Relaxed surfaces of RhSn4 (I41/acd)

Miller indices refer to the conventional cell with roughly a = 6.4 Å, c = 23.4 Å. A slab's termination, or an adsorbate's site, needn't be the most stable one. Unless it was free, the lattice is the bulk crystal's, which may come from another functional.

A (001) slab (4 Rh and 16 Sn atoms), relaxed in r2SCAN:
20
Lattice="6.3259 0 0 0 6.3259 0 0 0 23.0786" pbc="T T F"
Sn 4.601 0.162 7.1
Sn 1.725 3.001 7.1
Sn 4.888 3.325 7.1
Sn 1.438 6.164 7.1
Rh 0 1.581 8.778
Rh 3.163 4.744 8.778
Sn 2.054 0.49 10.111
Sn 4.272 2.673 10.111
Sn 1.109 3.653 10.111
Sn 5.217 5.836 10.111
Sn 1.109 0.49 12.968
Sn 5.217 2.673 12.968
Sn 2.054 3.653 12.968
Sn 4.272 5.836 12.968
Rh 3.163 1.581 14.3
Rh 0 4.744 14.3
Sn 4.888 0.162 15.979
Sn 1.438 3.001 15.979
Sn 4.601 3.325 15.979
Sn 1.725 6.164 15.979

A (112) slab (12 Rh and 48 Sn atoms), relaxed in r2SCAN:
60
Lattice="8.9462 0 0 0 12.4351 0 0 0 25.8119" pbc="T T F"
Sn 8.544 3.412 7.307
Sn 0.402 9.629 7.307
Sn 2.665 3.452 7.374
Sn 6.281 9.67 7.374
Sn 1.115 0.17 7.873
Sn 7.831 6.388 7.873
Sn 3.314 6.059 8.599
Sn 5.632 12.276 8.599
Sn 5.621 2.921 8.714
Sn 3.325 9.139 8.714
Rh 3.425 1.375 8.843
Rh 5.521 7.592 8.843
Rh 7.826 1.413 8.912
Rh 1.12 7.63 8.912
Sn 1.143 2.605 9.9
Sn 7.803 8.823 9.9
Sn 0.53 5.436 10.319
Sn 6.098 5.403 10.275
Sn 2.848 11.621 10.275
Sn 8.416 11.654 10.319
Sn 3.999 2.042 11.371
Sn 7.158 2.071 11.421
Sn 1.788 8.288 11.421
Sn 4.947 8.26 11.371
Sn 3.361 4.924 11.821
Sn 5.585 11.141 11.821
Sn 1.135 1.475 12.85
Sn 7.811 7.692 12.85
Rh 1.099 6.108 12.906
Rh 5.606 6.108 12.906
Rh 3.34 12.326 12.906
Rh 7.847 12.326 12.906
Sn 7.811 4.524 12.962
Sn 1.135 10.742 12.962
Sn 5.585 1.075 13.991
Sn 3.361 7.293 13.991
Sn 1.788 3.928 14.391
Sn 4.947 3.956 14.441
Sn 7.158 10.146 14.391
Sn 3.999 10.174 14.441
Sn 2.848 0.596 15.536
Sn 8.416 0.563 15.493
Sn 0.53 6.78 15.493
Sn 6.098 6.813 15.536
Sn 7.803 3.394 15.912
Sn 1.143 9.611 15.912
Rh 1.12 4.586 16.899
Rh 7.826 10.804 16.899
Rh 5.521 4.624 16.969
Rh 3.425 10.841 16.969
Sn 3.325 3.078 17.098
Sn 5.621 9.295 17.098
Sn 3.314 6.158 17.213
Sn 5.632 12.375 17.213
Sn 7.831 5.828 17.939
Sn 1.115 12.046 17.939
Sn 6.281 2.547 18.437
Sn 2.665 8.764 18.437
Sn 0.402 2.587 18.505
Sn 8.544 8.805 18.505

A (103) slab (12 Rh and 48 Sn atoms), relaxed in r2SCAN:
60
Lattice="6.3259 0 0 -3.163 14.9887 0 0 0 29.0968" pbc="T T F"
Sn 3.075 13.243 7.197
Sn 0.213 9.323 7.87
Sn 0.271 12.983 7.903
Rh -1.643 11.257 8.055
Sn 3.423 8.864 8.356
Sn 3.116 4.773 8.501
Sn 6.173 0.656 9.105
Sn -0.291 4.458 9.117
Rh 1.623 2.647 9.247
Sn 2.857 0.269 9.638
Sn 2.594 11.603 9.689
Sn -0.408 7.256 10.129
Rh 1.57 9.176 10.353
Sn -0.47 11.001 10.426
Sn 2.806 6.761 10.735
Sn 3.718 3.106 10.893
Rh 4.741 0.697 11.526
Sn -2.746 13.778 11.463
Sn 0.46 2.532 11.632
Sn 3.619 9.585 12.08
Sn 0.397 13.297 12.105
Sn 0.493 5.372 12.603
Rh 4.769 7.195 12.665
Sn 0.451 9.039 12.81
Sn 2.69 1.128 13.33
Sn 3.603 4.815 13.32
Sn 2.743 11.826 13.927
Rh -1.591 13.712 13.946
Sn 5.838 0.547 14.033
Sn 2.767 7.643 14.514
Sn -0.396 11.292 14.583
Sn -0.488 3.399 15.064
Rh 1.572 5.223 15.151
Sn -0.42 7.109 15.17
Sn 2.69 2.819 15.767
Sn 0.44 14.12 15.777
Sn 3.614 9.897 16.287
Rh 1.606 11.74 16.432
Sn -2.67 13.563 16.494
Sn 3.56 5.638 16.992
Sn 0.456 9.35 17.017
Sn 0.46 1.414 17.465
Rh 4.741 3.249 17.571
Sn 0.417 5.157 17.634
Sn 3.718 0.84 18.204
Sn -0.357 12.174 18.362
Sn 2.693 7.934 18.67
Rh -1.593 9.759 18.744
Sn 2.755 11.679 18.968
Sn -0.569 7.332 19.408
Sn 2.857 3.677 19.458
Rh 1.623 1.3 19.849
Sn -0.153 3.29 19.992
Sn 2.872 14.478 19.979
Sn -0.047 14.162 20.596
Sn 0.26 10.072 20.741
Rh 1.52 7.678 21.042
Sn 3.434 5.953 21.193
Sn 3.376 9.613 21.227
Sn -0.088 5.692 21.9

A (110) slab (12 Rh and 48 Sn atoms), relaxed in r2SCAN:
60
Lattice="8.9462 0 0 -4.4731 11.6027 0 0 0 26.7963" pbc="T T F"
Sn 5.58 1.486 7.414
Sn 1.129 4.316 7.414
Sn 1.772 7.361 7.801
Sn 4.907 7.355 7.791
Sn -2.67 10.049 7.791
Sn 0.465 10.043 7.801
Rh -1.118 2.901 8.009
Rh 3.355 2.901 8.065
Sn 1.116 1.359 8.27
Sn 5.594 4.442 8.27
Sn -1.12 7.262 9.557
Sn 3.356 10.142 9.557
Sn 3.97 1.37 10.089
Sn 7.273 1.372 10.063
Sn -0.563 4.43 10.063
Sn 2.739 4.431 10.089
Rh -3.355 8.702 10.145
Rh 1.118 8.702 10.18
Sn 3.358 7.221 10.606
Sn -1.121 10.183 10.606
Sn 1.116 1.403 11.611
Sn 5.594 4.398 11.611
Rh 3.355 2.901 12.249
Rh -1.118 2.901 12.264
Sn -2.724 7.21 12.328
Sn 0.481 7.214 12.346
Sn 1.755 10.19 12.346
Sn 4.96 10.195 12.328
Sn 5.601 1.439 12.87
Sn 1.109 4.362 12.87
Sn 3.364 7.241 13.926
Sn -1.128 10.163 13.926
Sn -0.487 1.408 14.468
Sn 2.718 1.413 14.45
Sn 3.992 4.389 14.45
Sn 7.197 4.393 14.468
Rh -3.355 8.702 14.532
Rh 1.118 8.702 14.547
Sn -1.12 7.204 15.185
Sn 3.357 10.2 15.185
Sn 5.595 1.42 16.19
Sn 1.115 4.381 16.19
Rh 3.355 2.901 16.617
Rh -1.118 2.901 16.651
Sn 1.734 7.172 16.707
Sn 5.037 7.173 16.733
Sn -2.8 10.231 16.733
Sn 0.503 10.232 16.707
Sn 1.117 1.461 17.239
Sn 5.593 4.341 17.239
Sn -1.121 7.161 18.526
Sn 3.357 10.243 18.526
Rh 1.118 8.702 18.731
Rh -3.355 8.702 18.787
Sn 4.009 1.56 18.995
Sn 7.143 1.554 19.006
Sn -0.434 4.248 19.006
Sn 2.701 4.242 18.995
Sn 3.344 7.287 19.382
Sn -1.107 10.117 19.382
